Relaxed structures from a DFT study of Ti at the Σ5 (210)[001] symmetric tilt grain boundary in fcc Rh

They can include metastable forms and reference structures, such as a clean host or a free molecule. Learned potentials proposed many of the starting structures, and made any amorphous part.

A bicrystal and its third vector (Rh149Ti), relaxed in r2SCAN:
150
Lattice="9.5015 -4.2492 -0.0015 0 8.4984 0.003 0 0.0093 26.2496" pbc="T T T"
Rh 6.65 -1.647 1.142
Rh 0.95 2.602 1.146
Rh 4.751 2.602 1.146
Rh 8.552 2.602 1.145
Rh 2.85 6.853 1.145
Rh 8.55 -3.376 1.784
Rh 2.85 0.874 1.789
Rh 6.652 0.873 1.787
Rh 0.951 5.123 1.787
Rh 4.751 5.123 1.786
Rh 4.75 -0.83 2.692
Rh 8.551 -0.829 2.694
Rh 2.851 3.42 2.695
Rh 6.651 3.42 2.696
Rh 0.951 7.669 2.696
Rh 6.651 -2.548 3.576
Rh 0.949 1.7 3.58
Rh 4.751 1.7 3.58
Rh 8.551 1.701 3.579
Rh 2.85 5.949 3.579
Rh 2.85 0.018 4.376
Rh 6.651 0.018 4.376
Rh 0.95 4.267 4.377
Rh 4.75 4.268 4.376
Rh 8.551 4.268 4.376
Rh 4.75 -1.686 5.245
Rh 8.552 -1.686 5.245
Rh 2.85 2.562 5.246
Rh 6.649 2.563 5.247
Rh 0.95 6.812 5.248
Rh 0.95 0.868 6.129
Rh 4.751 0.868 6.129
Rh 8.552 0.869 6.128
Rh 2.851 5.118 6.129
Rh 6.65 5.118 6.128
Rh 2.85 -0.817 6.908
Rh 6.651 -0.818 6.905
Rh 0.951 3.432 6.909
Rh 4.749 3.432 6.91
Rh 8.551 3.432 6.908
Rh 8.552 -2.515 7.791
Rh 2.851 1.735 7.794
Rh 6.652 1.734 7.794
Rh 0.95 5.983 7.797
Rh 4.752 5.983 7.795
Rh 0.948 0.031 8.665
Rh 4.753 0.031 8.665
Rh 8.551 0.031 8.666
Rh 2.85 4.283 8.665
Rh 6.652 4.28 8.666
Rh 6.655 -1.652 9.455
Rh 0.949 2.601 9.455
Rh 4.752 2.601 9.455
Rh 8.548 2.598 9.458
Rh 2.85 6.848 9.46
Rh 8.551 -3.376 10.348
Rh 2.85 0.869 10.343
Rh 4.753 5.124 10.349
Rh 6.651 0.873 10.35
Rh 0.946 5.124 10.351
Rh 2.851 3.416 11.249
Rh 4.755 -0.83 11.254
Rh 8.557 -0.829 11.252
Rh 6.645 3.42 11.254
Rh 0.946 7.669 11.257
Rh 6.647 -2.536 11.899
Rh 0.961 1.697 11.89
Rh 4.74 1.697 11.89
Rh 8.555 1.714 11.901
Rh 2.85 5.936 11.895
Rh 2.851 -0.01 13.064
Rh 6.658 0.002 13.087
Rh 0.946 4.255 13.091
Rh 4.757 4.254 13.092
Rh 8.546 4.251 13.09
Rh 6.681 -2.607 14.269
Rh 8.52 1.643 14.272
Rh 0.945 1.677 14.267
Rh 4.755 1.679 14.267
Rh 2.85 5.971 14.262
Rh 8.546 -0.854 14.929
Rh 4.755 -0.835 14.915
Rh 2.85 3.409 14.909
Rh 6.657 3.395 14.931
Rh 0.947 7.664 14.919
Ti 2.851 0.827 15.743
Rh 8.574 -3.401 15.824
Rh 6.628 0.848 15.828
Rh 0.952 5.102 15.816
Rh 4.748 5.101 15.815
Rh 6.652 -1.678 16.701
Rh 0.968 2.564 16.699
Rh 4.732 2.565 16.7
Rh 8.55 2.571 16.704
Rh 2.85 6.838 16.697
Rh 0.961 0.008 17.495
Rh 4.741 0.007 17.495
Rh 8.536 0.023 17.507
Rh 2.85 4.225 17.504
Rh 6.667 4.272 17.508
Rh 8.558 -2.54 18.369
Rh 2.851 1.702 18.355
Rh 6.645 1.71 18.372
Rh 0.953 5.956 18.367
Rh 4.749 5.956 18.366
Rh 2.85 -0.837 19.245
Rh 6.663 -0.853 19.264
Rh 0.949 3.399 19.252
Rh 4.751 3.399 19.252
Rh 8.539 3.396 19.266
Rh 0.951 0.84 20.035
Rh 4.75 0.841 20.035
Rh 8.552 0.842 20.04
Rh 2.851 5.088 20.03
Rh 6.651 5.091 20.041
Rh 4.75 -1.709 20.913
Rh 8.553 -1.712 20.916
Rh 2.85 2.544 20.943
Rh 6.65 2.538 20.918
Rh 0.951 6.789 20.916
Rh 2.85 -0.002 21.785
Rh 6.651 -0.01 21.793
Rh 0.949 4.242 21.789
Rh 4.752 4.242 21.789
Rh 8.551 4.24 21.796
Rh 6.651 -2.574 22.584
Rh 0.945 1.674 22.588
Rh 4.757 1.674 22.587
Rh 8.553 1.676 22.588
Rh 2.851 5.926 22.583
Rh 4.75 -0.848 23.47
Rh 8.554 -0.849 23.473
Rh 2.851 3.398 23.469
Rh 6.65 3.401 23.474
Rh 0.951 7.65 23.472
Rh 8.55 -3.396 24.38
Rh 2.85 0.85 24.387
Rh 6.652 0.854 24.383
Rh 0.95 5.103 24.38
Rh 4.752 5.103 24.378
Rh 6.65 -1.679 25.024
Rh 0.952 2.57 25.027
Rh 4.749 2.57 25.027
Rh 8.552 2.57 25.027
Rh 2.85 6.815 25.026
Rh 0.951 0.029 26.214
Rh 4.75 0.029 26.214
Rh 8.554 0.028 26.211
Rh 2.85 4.279 26.206
Rh 6.648 4.277 26.211

A bicrystal and its third vector (Rh59Ti), relaxed in r2SCAN:
60
Lattice="5.7009 -4.2492 0.0066 1.9003 4.2492 -0.0037 0.0101 -0.0273 26.2512" pbc="T T T"
Rh 2.851 -1.668 1.15
Rh 6.652 -1.666 1.151
Rh 4.753 -3.389 1.788
Rh 2.851 0.859 1.783
Rh 4.753 -0.842 2.701
Rh 2.851 3.406 2.696
Rh 0.951 1.683 3.581
Rh 4.752 1.684 3.58
Rh 2.852 0.002 4.374
Rh 6.653 0.003 4.374
Rh 2.852 2.546 5.246
Rh 4.752 -1.701 5.253
Rh 0.952 0.852 6.13
Rh 4.752 0.851 6.13
Rh 2.852 -0.833 6.911
Rh 6.654 -0.832 6.913
Rh 4.752 -2.532 7.798
Rh 2.854 1.719 7.794
Rh 0.95 0.017 8.665
Rh 4.755 0.016 8.667
Rh 2.856 -1.662 9.457
Rh 6.651 -1.664 9.458
Rh 2.855 0.855 10.347
Rh 4.752 -3.392 10.36
Rh 4.756 -0.852 11.268
Rh 2.85 3.405 11.25
Rh 0.963 1.692 11.891
Rh 4.74 1.687 11.897
Rh 2.858 -0.033 13.069
Rh 6.665 -0.043 13.104
Rh 0.977 1.601 14.274
Rh 4.779 1.634 14.278
Rh 4.764 -0.872 14.943
Rh 2.85 3.355 14.901
Ti 2.874 0.762 15.748
Rh 4.766 -3.453 15.822
Rh 2.866 -1.716 16.706
Rh 6.683 -1.742 16.705
Rh 0.975 -0.049 17.492
Rh 4.765 -0.043 17.523
Rh 4.767 -2.6 18.372
Rh 2.876 1.644 18.352
Rh 2.866 -0.899 19.254
Rh 6.679 -0.915 19.28
Rh 0.974 0.782 20.037
Rh 4.766 0.791 20.04
Rh 4.776 -1.765 20.918
Rh 2.865 2.492 20.941
Rh 2.874 -0.058 21.795
Rh 6.668 -0.06 21.808
Rh 0.966 1.618 22.595
Rh 4.775 1.624 22.589
Rh 4.769 -0.904 23.479
Rh 2.871 3.343 23.475
Rh 4.771 -3.453 24.394
Rh 2.87 0.794 24.387
Rh 2.868 -1.735 25.031
Rh 6.671 -1.733 25.036
Rh 0.973 -0.043 26.211
Rh 4.77 -0.043 26.211

A bicrystal and its third vector (Rh29Ti), relaxed in r2SCAN:
30
Lattice="3.8006 0 0 -1.9003 4.2492 -0.003 0.0001 -0.0186 26.2502" pbc="T T T"
Rh 0.949 2.618 1.148
Rh 2.849 0.887 1.781
Rh -0.951 3.433 2.696
Rh 0.949 1.715 3.58
Rh 2.849 0.034 4.373
Rh -0.951 2.579 5.247
Rh 0.949 0.884 6.131
Rh 0.949 3.449 6.907
Rh 2.849 1.749 7.795
Rh 0.949 0.049 8.672
Rh 0.949 2.622 9.448
Rh 2.849 0.887 10.36
Rh -0.951 3.426 11.262
Rh 0.949 1.724 11.894
Rh 0.949 4.239 13.067
Rh 0.949 1.614 14.29
Rh -0.951 3.36 14.877
Ti 2.849 0.753 15.748
Rh 0.949 2.531 16.705
Rh -0.951 4.191 17.497
Rh 2.85 1.633 18.342
Rh 0.949 3.326 19.263
Rh 0.949 0.777 20.034
Rh -0.951 2.486 20.924
Rh 0.949 4.186 21.798
Rh 0.949 1.613 22.593
Rh -0.951 3.337 23.471
Rh 2.85 0.789 24.392
Rh 0.95 2.502 25.031
Rh -0.951 4.222 26.213
